Relaxed structures from a DFT study of Si on N's site in free-standing monolayer h-BN

They can include metastable forms and reference structures, such as a clean host or a free molecule. Learned potentials proposed many of the starting structures, and made any amorphous part.

A slab (B81N80Si, charge +1), relaxed in r2SCAN+rVV10:
162
Lattice="22.4948 0 0 -11.2474 19.4811 0 0 0 16" pbc="T T F"
Si 0 1.442 6.9
B 1.528 2.325 7.664
B 20.968 2.325 7.663
B 11.248 19.157 7.659
N 2.596 1.46 8.069
N 19.9 1.46 8.069
N -1.312 3.682 8.069
N 1.313 3.682 8.069
N -9.964 18.667 8.066
N 9.965 18.667 8.066
B 0 4.367 8.158
B -8.715 19.462 8.158
B 8.715 19.462 8.157
B 3.804 2.175 8.472
B 18.692 2.175 8.471
B 2.535 4.371 8.471
B 19.96 4.371 8.471
N 0 5.769 8.479
B 9.98 17.264 8.471
B 12.516 17.264 8.471
N -7.5 18.761 8.479
N 7.501 18.761 8.478
B 5.007 0 8.643
B 17.488 0 8.643
N 3.765 3.617 8.579
N 18.73 3.617 8.578
B -1.253 6.5 8.642
B 1.254 6.5 8.642
N 11.248 16.577 8.579
B -7.494 17.31 8.643
B 7.495 17.31 8.642
N 5.016 1.444 8.674
N 17.479 1.444 8.673
N -2.508 5.787 8.673
N 2.509 5.787 8.673
N -8.74 16.58 8.674
N 8.74 16.58 8.674
B 6.261 2.167 8.834
B 16.234 2.167 8.833
B 5.01 4.336 8.794
B 17.485 4.336 8.794
B 3.758 6.504 8.832
B 18.738 6.503 8.832
N -1.248 7.931 8.786
N 1.249 7.931 8.786
B 0 8.659 8.82
B 8.744 15.14 8.834
B 11.248 15.139 8.795
B 13.751 15.14 8.833
N -6.252 16.598 8.787
N 6.253 16.599 8.787
B -4.998 17.316 8.822
B 4.998 17.316 8.821
N -5.004 18.761 8.788
N 5.004 18.761 8.787
B 7.499 0.001 8.883
B 14.997 0.001 8.882
N 7.5 1.443 8.912
N 14.995 1.443 8.911
N 6.25 3.608 8.882
N 16.245 3.608 8.882
N 5 5.773 8.881
N 17.495 5.773 8.881
N -3.75 7.939 8.909
N 3.75 7.939 8.909
B -2.5 8.658 8.88
B 2.5 8.658 8.88
N -2.498 10.098 8.935
N 0 10.097 8.898
N 2.499 10.098 8.935
B -1.25 10.822 8.931
B 1.25 10.822 8.931
N -7.497 14.429 8.91
N -5.001 14.433 8.936
N 5.001 14.433 8.936
N 7.498 14.429 8.91
N 9.998 14.429 8.883
N 12.498 14.429 8.882
B -6.249 15.152 8.881
B -3.75 15.152 8.932
B 3.75 15.152 8.932
B 6.249 15.152 8.881
N -3.753 16.597 8.9
N 3.753 16.597 8.9
B -2.5 17.317 8.933
B 2.5 17.317 8.933
N -2.502 18.76 8.938
N 2.503 18.76 8.938
B 9.997 0 8.978
B 12.498 0 8.978
N 9.998 1.443 9.004
N 12.498 1.443 9.004
B 8.751 2.165 8.984
B 11.248 2.165 9.027
B 13.744 2.165 8.983
N 8.748 3.607 9.018
N 13.748 3.607 9.018
B 7.501 4.33 8.981
B 14.994 4.33 8.981
N 7.498 5.772 9.018
N 14.998 5.772 9.019
B 6.251 6.496 8.98
B 16.244 6.496 8.98
N 6.248 7.936 9.016
N 16.247 7.936 9.016
B -5.001 8.661 8.981
B 5.001 8.661 8.981
N -4.998 10.101 9.001
N 4.999 10.101 9.001
B -6.249 10.823 9.023
B -3.749 10.822 8.975
B 3.749 10.822 8.975
B 6.249 10.823 9.024
N -6.248 12.266 9.001
N -3.749 12.266 8.978
N -1.25 12.264 8.958
N 1.25 12.264 8.958
N 3.75 12.266 8.979
N 6.249 12.266 9.002
N 8.748 12.267 9.016
N 11.248 12.267 9.018
N 13.747 12.267 9.016
B -7.497 12.984 8.981
B -4.999 12.988 8.975
B -2.499 12.987 8.966
B 0 12.987 8.961
B 2.5 12.987 8.967
B 5 12.988 8.976
B 7.498 12.984 8.982
B 9.998 12.984 8.981
B 12.498 12.984 8.98
N -2.501 14.431 8.959
N 0 14.43 8.967
N 2.501 14.431 8.959
B -1.25 15.152 8.962
B 1.251 15.152 8.962
N -1.251 16.596 8.96
N 1.251 16.596 8.96
B 0 17.317 8.968
N 0 18.76 8.981
N 11.248 3.607 9.056
B 9.998 4.33 9.057
B 12.497 4.33 9.057
N 9.997 5.772 9.08
N 12.498 5.772 9.081
B 8.749 6.494 9.065
B 11.248 6.494 9.092
B 13.746 6.494 9.065
N 8.748 7.937 9.079
N 11.248 7.937 9.1
N 13.748 7.937 9.079
B 7.499 8.659 9.055
B 9.998 8.658 9.091
B 12.497 8.658 9.091
B 14.996 8.658 9.055
N 7.498 10.102 9.054
N 9.998 10.102 9.079
N 12.497 10.102 9.079
N 14.997 10.102 9.053
B 8.748 10.822 9.055
B 11.248 10.822 9.065
B 13.747 10.822 9.055

A slab (B81N80Si, net moment 1 μB), relaxed in r2SCAN+rVV10:
162
Lattice="22.4948 0 0 -11.2474 19.4811 0 0 0 16" pbc="T T F"
Si -0.001 1.442 6.852
B 1.455 2.282 7.848
B 21.041 2.282 7.85
B 11.247 19.244 7.849
N 2.563 1.457 8.28
N 19.932 1.457 8.283
N -1.294 3.656 8.28
N 1.294 3.656 8.279
N -9.978 18.697 8.28
N 9.978 18.697 8.282
B 0 4.342 8.36
B -8.737 19.474 8.361
B 8.737 19.474 8.364
B 3.777 2.169 8.615
B 18.718 2.168 8.618
B 2.517 4.351 8.614
B 19.978 4.351 8.616
N 0 5.766 8.645
B 9.987 17.29 8.618
B 12.508 17.29 8.617
N -7.504 18.763 8.646
N 3.761 3.615 8.701
N 18.734 3.614 8.703
N 11.248 16.581 8.704
N 7.504 18.763 8.651
B 4.996 0 8.781
B 17.499 0.001 8.786
N 5.008 1.444 8.797
N 17.487 1.444 8.801
N -2.505 5.78 8.796
N 2.505 5.78 8.796
B -1.249 6.491 8.78
B 1.249 6.491 8.78
N -8.744 16.586 8.798
N 8.744 16.587 8.802
B -7.5 17.318 8.781
B 7.5 17.319 8.786
B 6.252 2.165 8.927
B 16.243 2.165 8.93
B 5.002 4.331 8.883
B 17.494 4.331 8.884
B -3.751 6.497 8.925
B 3.751 6.497 8.926
N -1.248 7.931 8.908
N 1.248 7.931 8.909
B 0 8.655 8.939
B -8.746 15.149 8.927
B 8.747 15.149 8.931
B 11.248 15.149 8.885
N -6.252 16.599 8.91
N 6.253 16.599 8.915
B -5.001 17.318 8.941
B 5.002 17.318 8.946
N -5.004 18.761 8.91
N 5.005 18.761 8.915
B 7.495 0 8.984
B 15.001 0 8.988
N 7.499 1.443 9
N 14.997 1.443 9.002
N 6.249 3.608 8.962
N 16.246 3.608 8.963
B 7.498 4.329 9.044
B 14.998 4.329 9.044
N 5 5.773 8.962
N 17.496 5.773 8.961
B 6.248 6.493 9.044
B 16.247 6.493 9.042
N -3.749 7.937 8.997
N 3.749 7.937 8.999
B -2.497 8.655 8.981
B 2.498 8.655 8.983
N -2.498 10.099 9.032
N 0 10.098 9.008
N 2.499 10.099 9.034
B -1.249 10.821 9.034
B 1.25 10.821 9.035
B 9.998 12.988 9.046
B 12.497 12.988 9.044
N -7.498 14.43 8.999
N -5 14.433 9.033
N 5.001 14.433 9.038
N 7.498 14.431 9.003
N 9.998 14.43 8.965
N 12.498 14.43 8.963
B -6.25 15.155 8.983
B -3.75 15.153 9.035
B 3.751 15.153 9.039
B 6.251 15.155 8.988
N -3.752 16.597 9.01
N 3.752 16.597 9.014
B -2.501 17.317 9.036
B 2.502 17.317 9.039
N -2.502 18.76 9.035
N 2.503 18.76 9.038
B 9.997 0 9.064
B 12.499 0 9.066
N 9.998 1.442 9.078
N 12.498 1.442 9.079
B 8.748 2.164 9.056
B 11.248 2.164 9.094
B 13.747 2.164 9.058
N 8.747 3.607 9.078
N 11.248 3.607 9.114
N 13.748 3.607 9.079
B 9.997 4.328 9.111
B 12.498 4.328 9.111
N 7.498 5.772 9.074
N 9.997 5.772 9.13
N 12.498 5.772 9.129
N 14.998 5.772 9.073
B 8.747 6.493 9.116
B 11.248 6.493 9.14
B 13.748 6.493 9.115
N 6.248 7.936 9.078
N 8.748 7.937 9.13
N 11.248 7.937 9.148
N 13.748 7.937 9.128
N 16.247 7.936 9.076
B -4.998 8.658 9.053
B 4.998 8.658 9.056
B 7.498 8.658 9.112
B 9.998 8.658 9.14
B 12.498 8.658 9.139
B 14.998 8.658 9.109
N -4.998 10.101 9.075
N 4.998 10.101 9.079
N 7.498 10.102 9.114
N 9.998 10.102 9.131
N 12.498 10.102 9.129
N 14.997 10.102 9.111
B -6.248 10.823 9.091
B -3.748 10.822 9.061
B 3.748 10.822 9.064
B 6.248 10.823 9.095
B 8.748 10.824 9.113
B 11.248 10.824 9.116
B 13.747 10.823 9.11
N -6.248 12.266 9.076
N -3.749 12.266 9.069
N -1.249 12.265 9.06
N 1.25 12.265 9.061
N 3.749 12.266 9.072
N 6.249 12.267 9.08
N 8.748 12.267 9.081
N 11.248 12.267 9.075
N 13.747 12.267 9.077
B -7.498 12.988 9.055
B -4.999 12.989 9.062
B -2.499 12.987 9.064
B 0 12.987 9.065
B 2.5 12.987 9.067
B 4.999 12.989 9.066
B 7.498 12.988 9.059
N -2.5 14.431 9.06
N 0 14.43 9.072
N 2.501 14.431 9.063
B -1.25 15.152 9.065
B 1.25 15.152 9.067
N -1.25 16.596 9.062
N 1.251 16.596 9.063
B 0 17.317 9.067
N 0 18.76 9.072

A slab (B81N80Si, net moment 1 μB), relaxed in r2SCAN+rVV10:
162
Lattice="22.4948 0 0 -11.2474 19.4811 0 0 0 16" pbc="T T F"
Si 0.006 1.439 6.84
B 1.457 2.281 7.84
B 21.043 2.281 7.832
B 11.25 19.242 7.842
N 2.565 1.456 8.276
N 19.933 1.456 8.261
N -1.292 3.655 8.261
N 1.296 3.655 8.268
B 0.001 4.342 8.344
N -9.976 18.696 8.278
N 9.98 18.696 8.27
B 8.738 19.473 8.346
B -8.735 19.473 8.361
B 3.778 2.168 8.613
B 18.718 2.168 8.593
B 2.518 4.351 8.605
B 19.979 4.351 8.594
N 0.001 5.766 8.627
B 9.988 17.29 8.608
B 12.509 17.29 8.617
N 7.504 18.762 8.628
N 3.762 3.614 8.695
N 18.734 3.614 8.678
N 11.248 16.581 8.7
N -7.503 18.762 8.65
B 4.997 0 8.785
B 17.499 0 8.76
N 5.009 1.443 8.799
N 17.487 1.443 8.774
N -2.504 5.78 8.775
N 2.506 5.78 8.783
B -1.248 6.491 8.761
B 1.25 6.491 8.763
N -8.743 16.586 8.803
N 8.744 16.586 8.787
B -7.499 17.318 8.788
B 7.501 17.318 8.765
B 6.253 2.165 8.929
B 16.243 2.165 8.906
N 16.246 3.608 8.942
B 5.002 4.331 8.879
B 17.494 4.331 8.862
N 17.496 5.773 8.944
B -3.751 6.496 8.908
B 3.752 6.496 8.915
N -1.248 7.931 8.89
N 1.249 7.931 8.89
B 0.001 8.655 8.922
B -8.746 15.149 8.935
B 8.747 15.148 8.92
B 11.248 15.149 8.885
N -6.252 16.599 8.918
N 6.253 16.599 8.891
B -5.001 17.318 8.948
B 5.002 17.318 8.921
N -5.004 18.761 8.915
N 5.005 18.761 8.888
B 7.495 0 8.989
B 15.001 0 8.965
N 7.499 1.443 9.004
N 14.997 1.443 8.981
B 13.748 2.164 9.046
N 6.25 3.608 8.962
B 7.498 4.328 9.049
B 14.998 4.328 9.033
N 5 5.773 8.955
B 6.248 6.493 9.044
B 16.248 6.493 9.035
N -3.748 7.937 8.986
N 3.75 7.937 8.987
B -2.497 8.655 8.97
B 2.498 8.655 8.968
B 4.999 8.658 9.05
N -2.498 10.098 9.027
N 0.001 10.098 8.995
N 2.499 10.098 9.02
B -1.249 10.821 9.026
B 1.25 10.821 9.021
N 1.25 12.264 9.049
B 9.998 12.988 9.049
N -7.497 14.43 9.011
N -5 14.433 9.045
N 2.501 14.431 9.048
N 5.001 14.433 9.02
N 7.498 14.43 8.99
N 9.998 14.429 8.961
N 12.498 14.43 8.969
B -6.25 15.155 8.994
B -3.75 15.153 9.043
B 3.751 15.153 9.02
B 6.251 15.155 8.969
N -3.751 16.596 9.017
N 3.753 16.596 8.992
B -2.501 17.317 9.04
B 2.502 17.317 9.022
N -2.502 18.76 9.039
N 2.503 18.76 9.021
B 9.997 -0.001 9.066
B 12.499 -0.001 9.056
N 9.998 1.442 9.082
N 12.498 1.442 9.073
B 8.748 2.164 9.062
B 11.248 2.164 9.094
N 8.748 3.607 9.086
N 11.248 3.607 9.117
N 13.749 3.607 9.073
B 9.998 4.328 9.119
B 12.499 4.328 9.113
N 7.498 5.771 9.08
N 9.998 5.771 9.14
N 12.498 5.771 9.135
N 14.998 5.771 9.07
B 8.748 6.493 9.125
B 11.248 6.493 9.149
B 13.749 6.493 9.119
N 6.248 7.936 9.079
N 8.748 7.936 9.139
N 13.748 7.936 9.138
N 16.248 7.936 9.077
B -4.997 8.658 9.052
B 7.498 8.658 9.116
B 14.998 8.658 9.118
N -4.997 10.101 9.081
N 4.999 10.101 9.071
N 7.498 10.102 9.117
N 9.998 10.102 9.142
N 12.498 10.102 9.145
N 14.998 10.101 9.125
B -6.247 10.823 9.103
B -3.747 10.821 9.063
B 3.749 10.822 9.052
B 6.248 10.823 9.09
B 8.748 10.824 9.118
B 11.248 10.824 9.129
B 13.748 10.824 9.126
N -6.248 12.266 9.091
N -3.748 12.265 9.075
N -1.249 12.264 9.056
N 3.75 12.266 9.058
N 6.249 12.266 9.072
N 8.748 12.267 9.082
N 11.248 12.267 9.086
N 13.748 12.267 9.094
B -7.497 12.988 9.07
B -4.998 12.989 9.073
B -2.499 12.987 9.067
B 0.001 12.987 9.057
B 2.5 12.987 9.053
B 5 12.989 9.053
B 7.498 12.988 9.052
B 12.498 12.988 9.056
N -2.5 14.431 9.065
N 0.001 14.43 9.065
B -1.25 15.152 9.064
B 1.251 15.152 9.055
N -1.25 16.595 9.062
N 1.251 16.595 9.052
B 0.001 17.316 9.062
N 0.001 18.759 9.068
N 11.248 7.936 9.16
B 9.998 8.658 9.152
B 12.498 8.658 9.152

A slab (B81N80Si, charge +1), relaxed in HSE06:
162
Lattice="22.4557 0 0 -11.2278 19.4472 0 0 0 16" pbc="T T F"
Si -0.031 1.421 6.916
B 1.426 2.263 7.991
N 2.566 1.49 8.347
N 1.326 3.637 8.344
B 2.503 0.062 8.413
N -1.189 3.484 8.414
B 0.058 4.297 8.408
N -10.052 18.836 8.417
B 19.977 4.267 8.514
N -2.471 5.705 8.49
N 0.017 5.724 8.52
B -1.233 6.454 8.513
B 18.727 6.452 8.538
N -3.731 7.894 8.525
N -1.24 7.892 8.544
B -4.982 8.63 8.542
B -2.489 8.624 8.533
N -4.988 10.074 8.528
N -2.494 10.067 8.548
B -6.237 10.804 8.54
B -3.743 10.797 8.537
N -3.749 12.241 8.549
N -6.245 12.251 8.528
B -7.493 12.978 8.541
B -4.996 12.969 8.539
N -7.505 14.43 8.526
B -6.251 15.14 8.537
B 13.704 15.153 8.539
N -8.77 16.616 8.493
B -7.503 17.313 8.519
B 12.436 17.328 8.516
N -7.51 18.76 8.528
B 4.992 0.019 8.631
B 21.119 2.057 8.561
B 3.801 2.196 8.598
B 2.554 4.354 8.593
N 17.479 5.74 8.607
B 1.265 6.474 8.622
B 16.226 6.474 8.631
N 16.227 7.913 8.582
B 0.004 8.629 8.609
B 14.977 8.642 8.605
N -0.002 10.069 8.637
N 14.973 10.085 8.573
B -1.249 10.794 8.602
B 13.726 10.81 8.604
N -1.254 12.236 8.631
N 13.719 12.257 8.58
B -2.502 12.961 8.601
B 12.472 12.976 8.628
N -5.005 14.415 8.552
N -2.506 14.404 8.634
N 12.463 14.428 8.605
B -3.753 15.129 8.607
N -6.261 16.588 8.551
N -3.757 16.572 8.646
B -5 17.297 8.619
B 11.093 19.423 8.564
N 5.014 1.455 8.706
N 3.786 3.626 8.666
N 18.732 3.57 8.68
B 17.471 4.308 8.699
N 2.52 5.776 8.697
N 14.982 5.757 8.708
B 13.732 6.484 8.718
N 1.252 7.909 8.657
N 13.732 7.924 8.667
B 2.5 8.64 8.738
B 12.484 8.648 8.696
N 12.481 10.091 8.665
B 1.244 10.796 8.713
B 11.234 10.811 8.713
N 1.24 12.236 8.747
N 11.229 12.257 8.703
B -0.008 12.958 8.707
N -0.011 14.399 8.749
B -1.258 15.122 8.711
B 11.219 15.137 8.696
N 11.21 16.598 8.68
B -2.504 17.288 8.722
N -5 18.738 8.669
B 7.485 0.006 8.75
B 9.976 0.001 8.829
N 7.497 1.446 8.806
B 6.264 2.174 8.789
B 8.745 2.167 8.844
N 6.262 3.613 8.828
N 13.732 3.601 8.842
N 16.228 3.593 8.807
B 5.028 4.344 8.784
B 12.484 4.325 8.826
B 14.976 4.32 8.786
N 5.012 5.778 8.823
N 9.995 5.769 8.835
N 12.488 5.765 8.779
B 3.768 6.499 8.779
B 8.75 6.493 8.845
B 11.241 6.489 8.791
N 3.753 7.931 8.794
N 8.746 7.932 8.831
N 11.24 7.93 8.758
B 5.002 8.651 8.832
B 7.499 8.652 8.845
B 9.992 8.651 8.788
N 2.494 10.078 8.758
N 4.994 10.088 8.841
N 7.493 10.092 8.845
N 9.989 10.093 8.774
B 3.741 10.801 8.817
B 8.74 10.81 8.818
N 3.737 12.24 8.85
N 8.737 12.252 8.834
B 2.486 12.957 8.823
B 9.982 12.97 8.781
N 9.979 14.418 8.803
B 1.235 15.119 8.833
N -1.259 16.564 8.754
B -0.011 17.283 8.83
N -2.501 18.729 8.77
N 9.985 1.442 8.853
N 12.475 1.44 8.898
N 14.965 1.437 8.949
N 19.935 1.405 8.911
B 18.683 2.149 8.872
B 11.232 2.164 8.87
B 13.719 2.161 8.898
B 16.205 2.158 8.916
N 8.749 3.607 8.861
N 11.239 3.604 8.855
B 7.509 4.334 8.856
B 9.995 4.329 8.853
N 7.503 5.773 8.862
B 6.26 6.497 8.851
N 6.251 7.934 8.853
B 6.242 10.806 8.86
N 6.237 12.245 8.889
B 4.984 12.958 8.899
B 7.484 12.961 8.89
N 2.484 14.398 8.87
N 7.48 14.403 8.943
B 3.729 15.116 8.942
B 8.724 15.116 8.912
N 1.236 16.56 8.873
B 2.48 17.28 8.945
B 9.955 17.266 8.872
N -0.007 18.724 8.86
N 9.938 18.723 8.913
B 1.238 19.445 8.908
N 17.454 1.433 8.981
N 4.98 14.398 8.953
B 6.225 15.112 8.989
N 3.729 16.558 8.988
N 8.72 16.56 8.979
B 4.97 17.275 9.042
N 2.484 18.722 8.959
B 3.725 19.443 8.994
B 8.675 19.413 8.996
N 6.222 16.554 9.052
B 7.462 17.264 9.054
N 4.972 18.72 9.054
N 7.455 18.71 9.084
B 6.207 19.438 9.056

A slab (B81N80Si, charge +1, net moment 2 μB), relaxed in HSE06:
162
Lattice="22.4557 0 0 -11.2278 19.4472 0 0 0 16" pbc="T T F"
Si 0 1.415 6.883
B 11.228 19.137 7.814
B 1.388 2.308 8.106
B 21.068 2.308 8.106
N -9.963 18.634 8.231
N 9.963 18.634 8.232
N 2.495 1.441 8.319
N 19.96 1.441 8.319
B -8.735 19.411 8.344
B 8.736 19.411 8.344
N -1.265 3.663 8.437
N 1.265 3.663 8.437
B 0 4.378 8.518
B 3.76 2.169 8.563
B 18.696 2.169 8.564
B 9.971 17.223 8.587
B 12.485 17.223 8.587
N -7.502 18.724 8.579
N 7.502 18.724 8.579
N 4.983 1.441 8.669
N 17.473 1.441 8.669
N 3.742 3.606 8.67
N 18.713 3.606 8.671
B -2.523 4.366 8.658
B 2.523 4.366 8.657
N 0 5.781 8.734
N 11.228 16.531 8.683
B -7.488 17.274 8.721
B 7.488 17.274 8.721
B -6.243 19.444 8.673
B 6.243 19.444 8.673
B 7.481 0 8.828
B 14.975 0 8.828
N 7.479 1.441 8.836
N 14.977 1.441 8.836
B 6.239 2.163 8.786
B 16.217 2.163 8.786
N 6.234 3.601 8.842
N 16.221 3.601 8.843
B 4.998 4.328 8.815
B 17.458 4.328 8.816
N -2.502 5.782 8.814
N 2.502 5.782 8.813
B -1.253 6.505 8.828
B 1.254 6.505 8.828
N -8.729 16.544 8.767
N 8.729 16.544 8.767
N -6.245 16.567 8.83
N 6.245 16.567 8.83
B -4.994 17.285 8.83
B 4.994 17.285 8.83
N -5.003 18.729 8.777
N 5.003 18.729 8.778
B 9.979 0.001 8.893
B 12.477 0.001 8.893
N 9.978 1.441 8.905
N 12.478 1.441 8.905
B 8.732 2.161 8.894
B 11.228 2.16 8.926
B 13.724 2.161 8.894
N 8.73 3.6 8.935
N 13.725 3.6 8.935
B 7.487 4.322 8.925
B 14.969 4.322 8.926
N 4.99 5.762 8.909
N 17.466 5.762 8.91
B -3.754 6.498 8.91
B 3.754 6.498 8.909
N -1.248 7.931 8.93
N 1.249 7.931 8.93
B -6.24 15.123 8.927
B -3.745 15.128 8.944
B 3.745 15.128 8.944
B 6.24 15.123 8.927
B 8.73 15.105 8.91
B 11.228 15.098 8.881
B 13.725 15.105 8.91
N -3.748 16.57 8.891
N -1.25 16.57 8.923
N 1.25 16.57 8.923
N 3.749 16.57 8.892
B -2.498 17.289 8.894
B 0 17.289 8.915
B 2.498 17.289 8.895
N -2.501 18.73 8.872
N 0 18.73 8.901
N 2.501 18.73 8.872
N 11.228 3.599 8.964
B 9.981 4.32 8.979
B 12.475 4.32 8.98
N 7.484 5.759 8.986
N 9.98 5.758 9.029
N 12.476 5.758 9.03
N 14.972 5.759 8.987
B 6.242 6.484 8.982
B 8.734 6.48 9.036
B 13.722 6.48 9.037
B 16.214 6.483 8.984
N -3.745 7.929 8.984
N 3.745 7.929 8.983
N 6.238 7.921 9.037
N 16.218 7.921 9.039
B -4.995 8.648 9.031
B 4.995 8.648 9.029
B -2.499 8.653 8.981
B 0 8.656 8.954
B 2.499 8.653 8.98
N -2.496 10.089 9.016
N 0 10.09 8.996
N 2.496 10.089 9.015
B -3.745 10.809 9.035
B -1.249 10.812 9.008
B 1.249 10.812 9.008
B 3.745 10.809 9.034
N -3.744 12.248 9.026
N -1.248 12.25 9.007
N 1.248 12.25 9.007
N 3.744 12.248 9.025
B -4.992 12.966 9.019
B -2.497 12.97 9.002
B 0 12.971 8.996
B 2.497 12.97 9.002
B 4.992 12.966 9.019
B 7.485 12.958 9.039
B 9.98 12.952 9.048
B 12.476 12.952 9.048
B 14.971 12.958 9.04
N -7.484 14.399 8.972
N -4.993 14.408 8.97
N -2.497 14.41 8.971
N 0 14.411 8.971
N 2.498 14.41 8.971
N 4.993 14.408 8.97
N 7.485 14.399 8.972
N 9.98 14.393 8.961
N 12.476 14.393 8.961
B -1.248 15.13 8.955
B 1.249 15.13 8.955
B 11.228 6.479 9.056
N 8.732 7.918 9.08
N 11.228 7.917 9.096
N 13.724 7.918 9.081
B 7.487 8.641 9.074
B 9.981 8.638 9.102
B 12.475 8.638 9.103
B 14.969 8.641 9.076
N -4.991 10.085 9.055
N 4.991 10.085 9.053
N 7.485 10.08 9.092
N 9.98 10.078 9.116
N 12.476 10.078 9.117
N 14.971 10.08 9.093
B -6.239 10.803 9.072
B 6.24 10.803 9.07
B 8.733 10.798 9.1
B 11.228 10.796 9.111
B 13.723 10.798 9.101
N -6.238 12.243 9.053
N 6.238 12.243 9.052
N 8.732 12.239 9.076
N 11.228 12.237 9.082
N 13.724 12.239 9.076

A slab (B81N80Si, charge +1), relaxed in HSE06:
162
Lattice="22.4557 0 0 -11.2278 19.4472 0 0 0 16" pbc="T T F"
Si 0.001 1.428 6.897
B 11.229 19.14 7.81
B 1.39 2.311 8.119
B 21.066 2.311 8.117
N -9.961 18.636 8.225
N 9.962 18.636 8.222
N 2.497 1.442 8.332
N 19.959 1.443 8.328
B -8.734 19.412 8.348
B 8.735 19.412 8.343
N -1.266 3.666 8.458
N 1.266 3.665 8.46
B 0 4.379 8.547
B 3.761 2.17 8.578
B 18.695 2.17 8.574
B 9.97 17.222 8.568
B 12.486 17.222 8.572
N -7.501 18.723 8.586
N 7.501 18.723 8.578
N 4.984 1.441 8.682
N 17.472 1.441 8.675
N 3.742 3.607 8.691
N 18.713 3.607 8.687
B -2.523 4.367 8.683
B 2.523 4.367 8.686
N 8.729 16.543 8.749
N 11.228 16.53 8.658
B -7.487 17.273 8.726
B 7.487 17.273 8.717
B -6.243 19.443 8.687
B 6.243 19.443 8.679
B 14.975 0 8.845
N 14.977 1.441 8.845
B 6.239 2.162 8.799
B 16.216 2.162 8.793
N 16.221 3.601 8.85
B 4.998 4.328 8.834
B 17.458 4.328 8.831
N 0 5.781 8.779
N -8.729 16.543 8.757
N 6.245 16.566 8.839
B 4.994 17.285 8.85
N -5.003 18.729 8.8
N 5.003 18.728 8.79
B 7.481 0 8.852
B 9.979 0.001 8.922
B 12.477 0 8.919
N 7.479 1.441 8.85
N 9.978 1.441 8.919
N 12.478 1.441 8.917
B 8.732 2.16 8.903
B 11.228 2.16 8.933
B 13.724 2.16 8.9
N 6.235 3.601 8.853
N 8.731 3.599 8.935
N 13.725 3.599 8.932
B 7.488 4.322 8.929
B 14.968 4.322 8.927
N -2.502 5.781 8.853
N 2.502 5.781 8.855
N 4.99 5.762 8.935
N 17.466 5.762 8.933
B -1.253 6.504 8.88
B 1.253 6.504 8.88
B 3.754 6.497 8.95
B 18.702 6.498 8.949
N 9.979 14.392 8.933
N 12.476 14.392 8.938
B 6.24 15.122 8.94
B 8.73 15.104 8.892
B 11.228 15.097 8.853
B 13.725 15.104 8.9
N -6.245 16.567 8.851
N -3.749 16.57 8.939
N 3.749 16.57 8.93
B -4.994 17.285 8.861
B -2.498 17.288 8.944
B 2.498 17.288 8.937
N -2.501 18.729 8.907
N 0 18.729 8.938
N 2.502 18.729 8.901
N 11.228 3.599 8.959
B 9.981 4.32 8.971
B 12.475 4.32 8.97
N 7.484 5.759 8.988
N 9.98 5.758 9.013
N 12.476 5.758 9.012
N 14.972 5.759 8.987
B 6.242 6.483 8.998
B 8.734 6.48 9.026
B 11.228 6.479 9.034
B 13.721 6.48 9.026
B 16.214 6.483 8.998
N -3.745 7.928 9.036
N -1.248 7.93 8.999
N 1.248 7.93 8.999
N 3.745 7.928 9.035
B -2.499 8.652 9.049
B 0 8.654 9.031
B 2.499 8.652 9.048
B 7.485 12.957 9.039
B 9.98 12.951 9.021
B 12.476 12.951 9.025
B 14.97 12.957 9.048
N -7.485 14.399 8.979
N -4.994 14.408 9.017
N -2.498 14.41 9.046
N 2.498 14.41 9.04
N 4.994 14.408 9.005
N 7.485 14.398 8.968
B -6.24 15.123 8.952
B -3.745 15.128 9.002
B -1.249 15.13 9.03
B 1.249 15.13 9.027
B 3.745 15.128 8.993
N -1.25 16.57 8.985
N 1.25 16.57 8.982
B 0 17.289 8.969
N 6.238 7.92 9.057
N 8.733 7.918 9.066
N 11.228 7.917 9.069
N 13.723 7.918 9.068
N 16.218 7.92 9.059
B 4.995 8.648 9.069
B 7.487 8.64 9.077
B 9.981 8.638 9.079
B 12.475 8.638 9.08
B 14.968 8.64 9.08
B 17.46 8.648 9.072
N -4.991 10.085 9.103
N -2.496 10.088 9.095
N 0 10.088 9.086
N 2.496 10.088 9.093
N 4.991 10.085 9.099
N 7.485 10.08 9.095
N 9.98 10.077 9.09
N 12.476 10.077 9.092
N 14.97 10.08 9.1
B -3.745 10.809 9.103
B -1.249 10.811 9.097
B 1.249 10.811 9.096
B 3.745 10.808 9.098
B 6.24 10.803 9.095
B 8.733 10.797 9.086
B 11.228 10.795 9.083
B 13.722 10.797 9.091
B 16.216 10.803 9.101
N -6.238 12.243 9.084
N -3.744 12.248 9.096
N -1.248 12.25 9.099
N 1.248 12.25 9.097
N 3.744 12.248 9.089
N 6.238 12.243 9.075
N 8.732 12.238 9.06
N 11.228 12.236 9.052
N 13.723 12.238 9.066
B -4.992 12.966 9.07
B -2.497 12.97 9.084
B 0 12.971 9.086
B 2.497 12.97 9.079
B 4.992 12.966 9.061
N 0 14.411 9.055
